Relaxed point defects in Y2SiSeO4 (Pbcm)

Each is one defect in a periodic cell, named by the atoms that it adds and removes. Nearby atoms may have rearranged, and its site needn't be the most stable one. Unless it was free, the lattice is the bulk crystal's, which may come from another functional.

Se in place of one Y atom (O64Se17Si16Y31, charge -2, atomic moments summing to 0.7 μB), loosely relaxed in r2SCAN:
128
Lattice="0 6.9429 -10.7948 0 6.9429 10.7948 12.02 6.9429 0" pbc="T T T"
Se 1.43 7.151 -8.095
Se 2.441 9.316 -8.096
Y 5.282 10.542 -8.097
Se 9.407 12.949 -8.097
O 5.659 8.741 -6.668
O 6.309 12.213 -6.724
O 0.285 5.019 -6.631
O 11.671 15.837 -6.53
O 4.336 10.879 -5.751
Y 2.306 5.294 -5.677
O 10.252 10.881 -5.66
O 7.687 14.359 -5.73
Si 6.668 8.674 -5.388
Si 5.305 12.145 -5.434
Si 11.312 12.093 -5.363
Y 8.347 12.16 -5.396
Y 9.7 15.641 -5.374
O 1.717 7.453 -5.294
Si 0.678 8.688 -5.303
Y 3.632 8.729 -5.168
O 7.631 9.94 -5.05
O 10.381 13.404 -5.064
O 4.368 6.48 -5.025
O 1.661 9.972 -4.979
O 0.284 5.118 -4.059
O 5.697 8.598 -4.062
O 6.302 12.09 -4.131
O 11.684 15.595 -3.991
Y 0.819 3.296 -2.76
Se 3.495 4.329 -2.69
Y 5.219 6.723 -2.67
Se 8.56 7.834 -2.709
Y 6.788 10.219 -2.699
Se 3.495 11.273 -2.711
Se 9.423 11.328 -2.707
Y 5.221 13.666 -2.729
Y 11.246 13.705 -2.701
Se 8.561 14.776 -2.69
Y 0.818 10.239 -2.638
Se 2.591 7.825 -2.513
O 11.684 8.652 -1.407
O 0.296 5.149 -1.314
O 6.302 5.146 -1.269
O 5.697 8.592 -1.293
O 0.284 12.061 -1.341
O 6.321 12.078 -1.333
O 5.697 15.542 -1.337
O 11.709 15.581 -1.261
O 1.663 3.029 -0.419
O 7.664 9.933 -0.353
O 4.369 13.422 -0.376
O 10.371 13.439 -0.351
O 4.341 6.475 -0.26
O 10.381 6.46 -0.335
O 1.671 9.96 -0.297
O 7.632 16.883 -0.348
Y 3.633 15.671 -0.231
Si 0.679 1.745 -0.095
Y 2.322 5.263 -0.087
Y 8.36 12.173 -0.054
O 1.718 14.395 -0.102
Si 5.305 5.202 0.035
Y 8.347 5.217 -0.003
Si 0.676 8.717 0.046
Y 3.663 8.729 0.009
Si 6.707 8.667 -0.007
Y 9.701 8.698 -0.025
Si 5.331 12.158 -0.019
Si 11.312 12.15 -0.013
Si 6.668 15.617 -0.011
Y 9.65 15.626 0.005
Si 11.312 19.035 -0.036
O 7.687 7.416 0.331
O 4.368 10.902 0.342
O 10.281 10.936 0.275
Y 2.306 12.236 0.277
O 7.655 14.37 0.324
O 10.252 17.823 0.262
O 4.336 3.936 0.352
O 1.627 7.444 0.42
O 11.671 8.895 1.132
O 0.286 11.961 1.232
O 6.407 12.187 1.234
O 0.296 5.24 1.277
O 6.309 5.27 1.324
O 5.716 8.724 1.298
O 5.659 15.685 1.269
O 11.671 15.731 1.323
Se 3.253 5.748 2.697
Y 0.7 7.107 2.698
Y 6.866 7.124 2.698
Se 2.655 9.522 2.698
Se 8.567 9.535 2.698
Y 11.285 10.505 2.698
Y 5.374 10.574 2.698
Se 3.918 13.028 2.695
Se 9.503 13.009 2.697
Y 6.791 14.051 2.698
Se 8.484 16.471 2.699
Y 11.172 17.602 2.698
O 0.296 5.241 4.119
O 5.716 8.723 4.098
O 11.671 15.731 4.074
O 6.406 12.188 4.161
O 1.627 7.444 4.976
O 4.367 10.903 5.052
O 10.282 10.936 5.12
O 7.655 14.37 5.072
Si 0.676 8.717 5.35
Y 3.662 8.73 5.387
Si 6.706 8.666 5.403
Si 5.331 12.159 5.414
Y 8.36 12.172 5.449
Si 11.312 12.151 5.409
Y 9.65 15.627 5.39
Y 2.322 5.263 5.483
O 4.341 6.475 5.655
O 7.663 9.933 5.749
O 1.67 9.96 5.693
O 10.371 13.439 5.746
O 0.296 5.15 6.709
O 5.696 8.592 6.689
O 6.32 12.079 6.728
O 11.709 15.58 6.658
Se 2.59 7.824 7.91
Y 6.789 10.219 8.095
Se 9.422 11.33 8.102
Y 11.246 13.705 8.097

Se in place of one Y atom (O64Se17Si16Y31, charge -4, atomic moments summing to 0.7 μB), relaxed in r2SCAN:
128
Lattice="0 6.9429 -10.7948 0 6.9429 10.7948 12.02 6.9429 0" pbc="T T T"
Y 5.083 10.563 -8.177
Y 0.837 7.194 -8.129
Se 9.471 12.992 -8.055
Se 2.375 9.712 -7.988
O 0.323 5.341 -6.68
O 5.682 8.772 -6.667
O 6.329 12.252 -6.693
O 11.703 15.718 -6.662
O 7.707 14.381 -5.753
O 1.694 7.469 -5.718
O 4.36 10.923 -5.745
O 10.4 10.91 -5.706
Y 2.351 5.249 -5.389
Si 0.709 8.716 -5.382
Si 6.712 8.681 -5.404
Si 5.344 12.17 -5.384
Y 8.363 12.166 -5.39
Si 11.349 12.195 -5.383
Y 9.693 15.646 -5.39
Y 3.684 8.762 -5.24
O 4.364 6.491 -5.054
O 10.356 13.436 -5.061
O 7.685 9.94 -5.047
O 1.69 9.956 -4.968
O 0.321 5.202 -4.086
O 5.762 8.546 -4.087
O 6.38 12.112 -4.114
O 11.722 15.586 -4.093
Se 3.36 4.619 -2.666
Y 5.263 6.743 -2.675
Se 2.491 7.741 -2.689
Se 8.601 7.853 -2.694
Y 6.803 10.229 -2.685
Y 0.971 10.259 -2.667
Se 3.924 10.702 -2.658
Se 9.54 11.31 -2.684
Se 2.138 13.219 -2.724
Y 11.291 13.774 -2.682
Se 8.668 14.802 -2.709
Y 0.663 3.365 -2.607
Y 5.013 13.702 -2.603
O 5.869 15.459 -1.38
O 6.32 5.142 -1.275
O 0.317 5.278 -1.286
O 11.738 8.53 -1.298
O 5.793 8.551 -1.283
O 6.445 12.054 -1.254
O 11.726 15.599 -1.26
O 0.161 11.908 -1.237
O 1.439 3.144 -0.359
O 4.374 13.286 -0.43
O 10.338 6.441 -0.282
O 4.384 6.534 -0.314
O 7.727 9.926 -0.313
O 1.711 9.966 -0.327
O 10.351 13.455 -0.287
O 7.656 16.876 -0.291
Y 3.696 8.745 -0.119
Si 0.743 1.747 0.008
Y 8.339 5.19 0.023
Si 5.335 5.265 0.037
Si 0.72 8.715 0.024
Si 6.755 8.666 0.027
Y 9.729 8.677 -0.007
Si 5.381 12.115 -0.007
Y 8.389 12.168 0.034
Si 11.361 12.217 0.019
Y 2.383 12.275 -0.017
Si 6.637 15.609 0.021
Y 9.649 15.64 0.032
Y 2.392 5.113 0.116
Si 11.291 19.056 0.083
O 10.412 10.929 0.333
O 4.361 4.054 0.433
O 7.735 7.414 0.356
O 1.689 7.454 0.367
O 4.427 10.864 0.429
O 1.56 14.311 0.394
O 7.684 14.375 0.369
O 10.283 17.829 0.438
O 6.362 5.332 1.319
O 0.32 5.351 1.331
O 5.742 8.741 1.309
O 11.694 8.768 1.294
O 6.356 12.232 1.32
O 11.737 15.739 1.324
O 0.294 12.185 1.355
O 5.806 15.734 1.401
Y 6.829 7.138 2.709
Y 0.815 7.192 2.71
Se 8.602 9.514 2.676
Se 2.564 9.564 2.688
Y 5.23 10.634 2.681
Y 11.294 10.613 2.674
Se 3.472 13.035 2.726
Se 9.457 12.986 2.705
Y 6.791 14.124 2.68
Se 3.48 6.156 2.768
Se 8.633 16.448 2.773
Y 11.246 17.563 2.755
O 0.295 5.333 4.107
O 5.731 8.771 4.082
O 6.323 12.224 4.117
O 11.705 15.683 4.132
O 10.288 10.909 4.979
O 1.678 7.461 5.1
O 4.342 10.901 5.092
O 7.688 14.37 5.054
Y 3.684 8.669 5.3
Y 2.325 5.203 5.385
Si 0.697 8.719 5.431
Si 6.723 8.687 5.389
Si 11.27 12.142 5.36
Si 5.317 12.161 5.411
Y 8.33 12.16 5.411
Y 9.69 15.63 5.44
O 7.697 9.948 5.708
O 1.617 10.025 5.654
O 10.33 13.416 5.731
O 4.335 6.454 5.784
O 0.142 4.96 6.67
O 5.747 8.591 6.673
O 6.312 12.064 6.709
O 11.732 15.555 6.731
Se 3.034 8.776 8.062
Y 6.792 10.144 8.142
Se 9.37 11.336 8.109
Y 11.252 13.601 8.13

Se in place of one Si atom (O64Se17Si15Y32, charge +2), loosely relaxed in r2SCAN:
128
Lattice="0 6.9429 -10.7948 0 6.9429 10.7948 12.02 6.9429 0" pbc="T T T"
Y 0.999 7.201 -8.059
Se 2.475 9.708 -8.059
Y 5.123 10.675 -8.073
Se 9.084 12.199 -8.111
O 0.341 5.329 -6.718
O 5.682 8.829 -6.706
O 6.275 12.219 -6.657
O 11.762 15.698 -6.7
O 1.71 7.445 -5.721
O 4.306 10.915 -5.697
O 10.406 10.889 -5.69
O 7.645 14.347 -5.746
Si 0.701 8.681 -5.378
Si 6.685 8.736 -5.41
Si 5.295 12.159 -5.353
Si 11.338 12.184 -5.437
Y 2.372 5.241 -5.302
Y 3.664 8.71 -5.345
Y 9.682 15.678 -5.34
Y 8.334 12.223 -5.204
O 10.33 13.434 -5.17
O 7.682 9.975 -5.065
O 4.389 6.461 -4.995
O 1.658 9.943 -5.001
O 0.302 5.21 -4.117
O 5.687 8.647 -4.109
O 6.297 12.08 -4.053
O 11.701 15.535 -4.099
Y 0.678 3.307 -2.747
Se 3.43 4.292 -2.671
Y 5.23 6.746 -2.703
Se 8.455 7.721 -2.72
Se 2.54 7.791 -2.697
Y 0.791 10.242 -2.701
Y 6.755 10.208 -2.665
Se 3.483 11.265 -2.66
Se 9.455 11.269 -2.676
Y 5.214 13.683 -2.658
Y 11.253 13.693 -2.691
Se 8.536 14.703 -2.707
O 11.361 8.901 -1.519
O 0.313 5.118 -1.284
O 6.288 5.107 -1.319
O 5.684 8.623 -1.274
O 0.34 12.131 -1.315
O 6.356 12.073 -1.282
O 11.713 15.544 -1.326
O 5.71 15.579 -1.278
O 1.568 2.782 -0.44
O 4.341 6.475 -0.365
Se 0.683 1.285 -0.291
O 10.345 6.491 -0.333
O 1.646 9.947 -0.347
O 7.656 9.947 -0.283
O 4.419 13.419 -0.324
O 10.377 13.424 -0.339
O 7.699 16.918 -0.343
Y 8.342 5.285 -0.215
Y 9.645 8.762 -0.111
Y 9.698 15.687 -0.088
Y 2.34 5.243 -0.049
Si 5.296 5.205 -0.012
Si 0.694 8.668 -0.029
Y 3.658 8.701 -0.045
Si 6.68 8.681 0.034
Si 5.36 12.141 0.017
Y 2.411 12.164 -0.009
Y 8.366 12.223 -0.006
Si 11.336 12.156 0.019
Y 3.703 15.666 0.008
Si 6.711 15.676 0.023
Si 11.355 19.127 -0.019
O 4.277 3.983 0.34
O 1.685 7.425 0.322
O 7.63 7.399 0.344
O 10.42 17.842 0.277
O 4.357 10.907 0.369
O 10.346 10.927 0.428
O 7.681 14.427 0.391
O 2.062 14.346 0.709
O 11.747 8.566 1.175
O 0.346 5.288 1.295
O 6.28 5.257 1.285
O 5.677 8.764 1.327
O 6.354 12.193 1.319
O 0.334 12.315 1.281
O 11.718 15.663 1.269
O 5.713 15.777 1.324
Se 3.508 6.17 2.706
Y 0.822 7.134 2.682
Y 6.652 7.084 2.703
Se 8.865 9.042 2.693
Se 2.493 9.613 2.69
Y 5.177 10.611 2.721
Y 11.339 10.561 2.671
Se 9.339 13.075 2.706
Y 6.629 14.038 2.724
Se 8.772 16.668 2.683
Y 11.552 17.515 2.665
Se 3.609 13.028 2.819
O 0.315 5.306 4.07
O 5.673 8.76 4.093
O 6.341 12.179 4.133
O 11.725 15.671 4.068
O 10.347 10.92 4.989
O 7.647 14.427 4.991
O 1.684 7.434 5.06
O 4.34 10.88 5.106
Y 2.337 5.211 5.398
Si 0.684 8.673 5.38
Y 3.65 8.691 5.436
Si 6.687 8.675 5.382
Si 5.334 12.126 5.428
Y 8.352 12.207 5.431
Si 11.325 12.168 5.36
Y 9.679 15.676 5.416
O 1.633 9.947 5.741
O 7.669 9.937 5.689
O 10.348 13.423 5.726
O 4.326 6.477 5.793
O 11.675 15.534 6.648
O 0.3 5.144 6.663
O 5.693 8.608 6.694
O 6.343 12.055 6.719
Y 11.199 13.704 8.046
Se 2.461 7.741 8.145
Y 6.779 10.19 8.074
Se 9.505 11.22 8.051

Y in place of one O atom (O63Se16Si16Y33, charge +1, atomic moments summing to 1.6 μB), loosely relaxed in r2SCAN:
128
Lattice="0 6.9429 -10.7948 0 6.9429 10.7948 12.02 6.9429 0" pbc="T T T"
Y 0.665 7.112 -8.074
Y 5.219 10.745 -8.111
Se 9.503 13.058 -8.093
Se 2.607 9.442 -8.021
O 5.675 8.705 -6.802
O 0.279 5.276 -6.667
O 6.346 12.27 -6.702
O 11.696 15.706 -6.68
O 1.647 7.423 -5.71
O 4.394 10.901 -5.736
O 10.326 10.905 -5.716
O 7.679 14.392 -5.738
Si 6.668 8.685 -5.476
Si 0.674 8.68 -5.38
Si 5.349 12.174 -5.405
Y 8.365 12.173 -5.405
Si 11.312 12.151 -5.376
Y 9.665 15.638 -5.386
Y 2.328 5.24 -5.267
Y 3.635 8.752 -5.251
O 4.346 6.468 -5.098
O 7.621 9.956 -5.111
O 1.646 9.942 -5.018
O 10.352 13.419 -5.039
O 5.689 8.606 -4.155
O 0.292 5.129 -4.075
O 6.353 12.103 -4.107
O 11.689 15.556 -4.086
Y 0.694 3.28 -2.687
Y 5.274 6.757 -2.699
Se 2.543 7.758 -2.694
Se 8.522 7.803 -2.728
Y 0.765 10.215 -2.697
Y 6.792 10.215 -2.729
Se 3.51 11.256 -2.7
Se 9.474 11.258 -2.711
Y 5.318 13.711 -2.736
Y 11.211 13.701 -2.689
Se 8.535 14.727 -2.706
Se 3.475 4.27 -2.643
O 0.313 5.17 -1.324
O 6.335 5.175 -1.289
O 5.699 8.63 -1.323
O 11.692 8.59 -1.297
O 0.297 12.092 -1.316
O 6.314 12.132 -1.291
O 5.751 15.524 -1.299
O 11.692 15.576 -1.305
O 1.572 3.055 -0.364
O 10.334 6.478 -0.363
O 7.663 9.969 -0.368
O 10.375 13.418 -0.354
O 4.361 6.53 -0.345
O 1.645 9.963 -0.344
O 7.634 16.889 -0.318
Y 2.315 12.211 -0.089
Y 8.38 12.2 -0.072
O 4.349 13.463 -0.142
Y 9.632 15.667 -0.058
Si 0.678 1.74 0.005
Y 8.356 5.213 0.014
Y 2.34 5.309 -0.033
Si 5.337 5.281 0.006
Si 0.662 8.707 0.004
Y 3.653 8.731 -0.019
Si 6.696 8.705 -0.02
Y 9.658 8.702 -0.02
Si 5.337 12.16 0.022
Si 11.351 12.157 -0.008
Si 11.309 19.109 -0.021
Si 6.607 15.647 0.202
O 4.349 4.036 0.349
O 1.637 7.444 0.319
O 7.68 7.455 0.326
O 4.351 10.911 0.33
O 10.368 10.902 0.312
O 1.703 14.41 0.309
O 7.739 14.393 0.344
O 10.339 17.856 0.336
O 0.361 5.254 1.27
O 6.336 5.348 1.304
O 11.696 8.747 1.301
O 5.706 8.773 1.284
O 6.315 12.25 1.335
O 0.287 12.252 1.267
O 11.685 15.721 1.297
Y 4.458 14.495 2.033
Se 3.421 5.984 2.714
Y 0.748 7.122 2.707
Y 6.843 7.198 2.698
Se 2.624 9.318 2.688
Se 8.56 9.598 2.692
Y 5.286 10.582 2.709
Y 11.265 10.599 2.696
Se 9.726 12.996 2.702
Se 8.579 16.559 2.696
Y 11.244 17.562 2.691
Se 3.013 12.452 2.763
Y 7.281 14.042 2.762
O 0.359 5.227 4.127
O 5.714 8.768 4.103
O 6.372 12.206 4.124
O 11.685 15.726 4.106
O 1.623 7.42 5.053
O 4.359 10.89 5.086
O 10.354 10.897 5.092
O 7.705 14.39 5.053
Y 2.357 5.245 5.435
Si 0.673 8.695 5.394
Y 3.654 8.689 5.361
Si 6.701 8.704 5.412
Si 5.342 12.149 5.396
Si 11.353 12.14 5.407
Y 9.665 15.664 5.438
Y 8.38 12.157 5.521
O 4.373 6.482 5.735
O 1.659 9.945 5.739
O 7.683 9.95 5.764
O 10.386 13.41 5.759
O 0.323 5.133 6.716
O 5.693 8.623 6.7
O 6.318 12.088 6.722
O 11.689 15.572 6.698
Se 2.509 7.704 8.008
Se 9.483 11.26 8.127
Y 11.213 13.687 8.085
Y 6.833 10.187 8.166
Y 3.613 8.992 10.234

Y in place of one O atom (O63Se16Si16Y33, charge +3), loosely relaxed in r2SCAN:
128
Lattice="0 6.9429 -10.7948 0 6.9429 10.7948 12.02 6.9429 0" pbc="T T T"
Se 2.505 9.5 -8.162
Y 5.23 10.642 -8.091
Se 9.5 13.085 -8.106
Y 0.644 7.218 -8.034
O 0.33 5.229 -6.731
O 5.669 8.76 -6.712
O 6.334 12.256 -6.703
O 11.657 15.732 -6.695
O 4.359 10.909 -5.777
O 10.333 10.908 -5.762
O 1.598 7.425 -5.749
O 7.694 14.374 -5.733
Si 0.65 8.698 -5.403
Y 3.645 8.685 -5.438
Si 6.672 8.699 -5.414
Si 11.344 12.148 -5.427
Si 5.328 12.17 -5.409
Y 8.366 12.17 -5.397
Y 9.651 15.648 -5.4
Y 2.349 5.243 -5.259
O 1.631 9.949 -5.079
O 7.657 9.951 -5.069
O 10.381 13.416 -5.081
O 4.359 6.467 -5.032
O 0.302 5.132 -4.11
O 5.667 8.635 -4.12
O 6.344 12.089 -4.113
O 11.665 15.566 -4.108
Y 0.693 10.187 -2.759
Se 3.493 11.234 -2.809
Y 0.659 3.311 -2.656
Se 3.446 4.33 -2.684
Y 5.252 6.753 -2.738
Se 2.529 7.83 -2.738
Se 8.481 7.791 -2.732
Y 6.807 10.217 -2.723
Se 9.486 11.27 -2.709
Y 5.443 13.734 -2.726
Y 11.194 13.679 -2.719
Se 8.495 14.721 -2.701
O 0.256 12.105 -1.366
O 0.288 5.177 -1.311
O 6.333 5.16 -1.306
O 5.694 8.626 -1.326
O 11.694 8.588 -1.337
O 6.253 12.058 -1.279
O 5.694 15.599 -1.306
O 11.684 15.567 -1.305
Y 2.3 12.921 -1.154
O 1.61 3.023 -0.378
O 4.344 6.489 -0.367
O 10.335 6.472 -0.369
O 7.676 9.951 -0.379
O 10.328 13.428 -0.357
O 4.32 13.481 -0.373
O 1.65 9.947 -0.26
O 7.676 16.9 -0.344
Y 3.685 8.633 -0.131
Si 0.763 1.626 -0.034
Y 2.318 5.219 0.001
Y 8.354 5.233 -0.021
Si 5.338 5.254 -0.008
Si 0.656 8.666 -0.005
Si 6.711 8.689 -0.032
Y 9.696 8.707 -0.038
Si 5.243 12.184 0.015
Y 8.331 12.163 -0.005
Si 11.306 12.172 -0.014
Y 9.643 15.632 -0.029
Si 6.686 15.656 0.002
Y 3.686 15.814 -0.023
Si 11.32 19.118 -0.024
O 4.353 4.01 0.349
O 1.645 7.424 0.324
O 7.688 7.439 0.318
O 10.338 10.913 0.337
O 7.645 14.385 0.342
O 4.233 10.949 0.401
O 10.37 17.858 0.35
O 0.287 5.295 1.283
O 6.334 5.319 1.29
O 11.705 8.721 1.255
O 5.698 8.771 1.254
O 0.317 12.286 1.274
O 6.276 12.253 1.29
O 5.672 15.733 1.287
O 11.705 15.736 1.312
Y 2.275 11.267 1.474
Se 3.403 5.994 2.682
Y 0.673 7.101 2.696
Y 6.81 7.146 2.682
Se 8.497 9.594 2.684
Y 5.499 10.563 2.738
Y 11.21 10.63 2.659
Se 9.48 13.066 2.687
Y 6.793 14.118 2.694
Se 8.465 16.526 2.686
Y 10.983 17.555 2.729
Se 2.793 9.174 2.788
Se 3.504 13.168 2.799
O 0.299 5.28 4.081
O 5.715 8.732 4.108
O 6.348 12.245 4.1
O 11.698 15.723 4.081
O 4.365 10.903 5.035
O 10.345 10.912 5.045
O 7.656 14.39 5.032
O 1.648 7.426 5.09
Y 2.345 5.208 5.304
Si 0.675 8.699 5.388
Y 3.701 8.707 5.445
Si 6.719 8.683 5.4
Si 5.335 12.157 5.394
Y 8.365 12.172 5.391
Si 11.33 12.159 5.389
Y 9.642 15.635 5.397
O 1.676 9.945 5.706
O 7.676 9.953 5.73
O 10.349 13.421 5.729
O 4.355 6.482 5.75
O 0.312 5.158 6.687
O 5.712 8.63 6.694
O 6.338 12.082 6.689
O 11.685 15.573 6.683
Se 2.638 7.992 8.047
Y 11.053 13.712 8.035
Y 6.809 10.25 8.093
Se 9.491 11.242 8.09

Y in place of one O atom (O63Se16Si16Y33, charge -1, atomic moments summing to 1.6 μB), loosely relaxed in r2SCAN:
128
Lattice="0 6.9429 -10.7948 0 6.9429 10.7948 12.02 6.9429 0" pbc="T T T"
Y 0.72 7.125 -8.09
Y 5.217 10.683 -8.136
Se 9.491 13.059 -8.088
Se 2.575 9.467 -8.034
O 0.285 5.277 -6.671
O 5.669 8.732 -6.702
O 6.362 12.266 -6.688
O 11.697 15.698 -6.679
O 7.676 14.393 -5.75
O 1.653 7.417 -5.72
O 4.376 10.904 -5.717
O 10.34 10.903 -5.699
Si 0.684 8.679 -5.386
Si 6.675 8.684 -5.412
Si 5.349 12.166 -5.406
Y 8.363 12.166 -5.404
Si 11.323 12.153 -5.376
Y 9.668 15.629 -5.4
Y 2.336 5.227 -5.297
Y 3.657 8.716 -5.339
O 4.358 6.454 -5.081
O 7.64 9.951 -5.063
O 1.652 9.937 -5.016
O 10.358 13.417 -5.045
O 0.304 5.132 -4.078
O 5.691 8.608 -4.097
O 6.348 12.096 -4.102
O 11.7 15.551 -4.092
Y 0.73 3.273 -2.684
Se 3.465 4.293 -2.662
Y 5.258 6.759 -2.701
Se 2.545 7.773 -2.702
Se 8.549 7.832 -2.703
Y 0.779 10.213 -2.697
Y 6.794 10.23 -2.706
Se 3.487 11.257 -2.688
Se 9.469 11.288 -2.697
Y 5.292 13.726 -2.725
Y 11.221 13.706 -2.687
Se 8.573 14.752 -2.742
O 5.776 15.508 -1.411
O 0.314 5.164 -1.33
O 6.327 5.186 -1.286
O 5.699 8.641 -1.312
O 11.687 8.596 -1.302
O 0.289 12.089 -1.311
O 6.317 12.117 -1.296
O 11.685 15.58 -1.313
O 1.576 3.051 -0.371
O 10.326 6.477 -0.354
O 4.363 6.559 -0.352
O 10.387 13.42 -0.357
O 1.635 9.96 -0.345
O 7.661 9.97 -0.348
O 4.297 13.417 -0.255
O 7.579 16.872 -0.276
Y 2.315 12.214 -0.066
Y 9.579 15.659 -0.054
Si 0.681 1.742 -0.003
Y 8.335 5.179 0.037
Y 2.342 5.296 -0.034
Si 5.325 5.299 0.003
Si 0.647 8.705 0
Y 3.643 8.737 -0.028
Si 6.692 8.707 -0.007
Y 9.657 8.698 -0.011
Si 5.318 12.167 -0.001
Y 8.372 12.225 -0.036
Si 11.353 12.154 -0.013
Si 11.3 19.107 -0.015
O 4.305 4.083 0.315
O 1.628 7.445 0.309
O 7.671 7.451 0.332
O 4.357 10.901 0.337
O 10.374 10.899 0.314
O 1.666 14.387 0.302
O 7.761 14.371 0.29
Si 6.507 15.597 0.272
O 10.33 17.853 0.338
O 0.37 5.25 1.261
O 6.32 5.353 1.304
O 11.693 8.749 1.292
O 5.698 8.775 1.293
O 0.275 12.246 1.274
O 6.277 12.297 1.325
O 11.679 15.72 1.295
Y 4.635 14.602 1.947
Se 3.419 6.015 2.715
Y 0.74 7.119 2.7
Y 6.828 7.187 2.701
Se 2.592 9.35 2.682
Se 8.571 9.592 2.687
Y 5.26 10.616 2.7
Y 11.285 10.594 2.691
Se 9.751 12.993 2.707
Se 8.619 16.556 2.737
Y 11.252 17.557 2.695
Se 3.062 12.526 2.76
Y 7.273 14.064 2.799
O 0.361 5.223 4.134
O 5.715 8.777 4.083
O 6.38 12.161 4.148
O 11.693 15.721 4.108
O 1.623 7.413 5.047
O 4.349 10.879 5.09
O 10.36 10.887 5.104
O 7.703 14.384 5.114
Y 3.657 8.67 5.345
Y 2.365 5.223 5.426
Si 0.678 8.689 5.395
Si 6.701 8.709 5.394
Si 5.344 12.128 5.413
Si 11.354 12.135 5.412
Y 9.672 15.656 5.423
Y 8.372 12.143 5.491
O 4.37 6.476 5.727
O 1.663 9.941 5.729
O 7.692 9.946 5.744
O 10.39 13.405 5.767
O 0.324 5.127 6.72
O 5.685 8.624 6.668
O 6.317 12.074 6.737
O 11.693 15.572 6.696
Se 2.493 7.723 7.99
Se 9.47 11.281 8.134
Y 11.218 13.687 8.091
Y 6.826 10.161 8.193
Y 3.678 8.965 10.271

Y in place of one O atom (O63Se16Si16Y33, charge -3, atomic moments summing to 1.6 μB), loosely relaxed in r2SCAN:
128
Lattice="0 6.9429 -10.7948 0 6.9429 10.7948 12.02 6.9429 0" pbc="T T T"
Y 0.666 7.102 -8.096
Se 2.464 9.59 -8.057
Y 5.192 10.633 -8.111
Se 9.506 13.027 -8.038
O 5.684 8.778 -6.713
O 6.352 12.218 -6.694
O 0.307 5.227 -6.627
O 11.686 15.666 -6.638
O 7.692 14.355 -5.765
O 1.652 7.38 -5.661
O 4.388 10.879 -5.728
O 10.342 10.855 -5.678
Y 2.335 5.165 -5.361
Si 0.675 8.635 -5.353
Y 3.643 8.638 -5.449
Si 6.673 8.711 -5.405
Si 5.351 12.148 -5.397
Y 8.376 12.139 -5.401
Y 9.679 15.612 -5.402
Si 11.342 12.095 -5.329
O 4.399 6.499 -5.079
O 7.679 9.949 -5.088
O 1.642 9.898 -5.031
O 10.358 13.364 -5.017
O 5.652 8.695 -4.124
O 6.351 12.073 -4.094
O 11.684 15.505 -4.063
O 0.296 5.1 -4.021
Se 3.427 4.738 -2.707
Y 5.291 6.825 -2.689
Se 8.314 7.87 -2.745
Se 2.654 8.009 -2.678
Y 0.765 10.166 -2.661
Y 6.783 10.266 -2.675
Se 3.379 11.463 -2.652
Y 5.298 13.745 -2.685
Y 11.186 13.66 -2.678
Se 8.508 14.693 -2.692
Se 9.474 11.243 -2.647
Y 0.749 3.236 -2.378
O 0.102 11.903 -1.418
O 0.286 5.249 -1.266
O 6.354 5.155 -1.275
O 11.765 8.384 -1.3
O 5.695 8.709 -1.266
O 6.327 12.102 -1.273
O 11.695 15.533 -1.272
O 5.736 15.562 -1.292
O 1.791 3.18 -0.45
O 10.116 6.413 -0.424
O 4.424 6.547 -0.29
O 1.656 9.948 -0.323
O 7.709 9.97 -0.314
O 10.323 13.446 -0.285
O 4.369 13.465 -0.29
O 7.656 16.882 -0.29
Si 0.741 0.66 -0.053
Y 2.379 5.203 -0.005
Si 5.359 5.259 0.019
Si 0.682 8.7 0.026
Y 3.66 8.726 0.004
Si 6.723 8.725 0.023
Y 9.792 8.674 0.028
Si 5.321 12.199 0.023
Y 8.371 12.169 0.048
Si 6.658 15.633 0.039
Y 9.667 15.726 -0.021
Y 8.387 5.155 0.101
Si 11.34 12.217 0.05
Y 3.414 15.669 0.062
Si 11.458 19.332 0.062
Y 2.338 12.231 0.205
O 4.386 4.008 0.373
O 1.662 7.448 0.364
O 7.66 7.443 0.362
O 4.377 10.925 0.384
O 10.404 10.923 0.359
O 7.656 14.388 0.38
O 10.389 17.957 0.398
O 0.326 5.329 1.334
O 6.345 5.304 1.337
O 11.604 8.601 1.326
O 5.718 8.8 1.319
O 6.34 12.246 1.316
O 5.67 15.719 1.336
O 11.683 15.686 1.314
O 0.388 11.943 1.436
Y 11.358 10.471 2.593
Se 3.485 6.127 2.74
Y 0.774 7.148 2.709
Y 6.836 7.168 2.677
Se 2.57 9.538 2.688
Se 8.589 9.549 2.702
Y 5.225 10.649 2.687
Se 9.451 12.998 2.715
Y 6.782 14.111 2.701
Se 8.549 16.489 2.702
Y 11.218 17.545 2.692
Se 3.481 13.071 2.77
O 0.299 5.301 4.086
O 5.727 8.757 4.062
O 6.322 12.208 4.095
O 11.696 15.652 4.136
O 10.354 10.861 5.044
O 7.627 14.376 5.041
O 4.36 10.879 5.082
O 1.652 7.401 5.173
Y 3.68 8.613 5.228
Y 2.36 5.12 5.307
Y 8.338 12.085 5.309
Si 0.676 8.687 5.449
Si 6.724 8.675 5.361
Si 5.325 12.149 5.406
Si 11.308 12.13 5.363
Y 9.659 15.597 5.373
O 4.398 6.467 5.732
O 1.666 9.943 5.659
O 7.697 9.926 5.675
O 10.273 13.354 5.723
O 0.243 5.079 6.682
O 5.76 8.599 6.657
O 6.348 12.065 6.68
O 11.734 15.479 6.756
Se 3.142 8.591 7.985
Y 1.47 6.589 8.054
Y 6.709 10.224 8.112
Se 9.349 11.078 8.066
Y 10.638 13.495 8.118
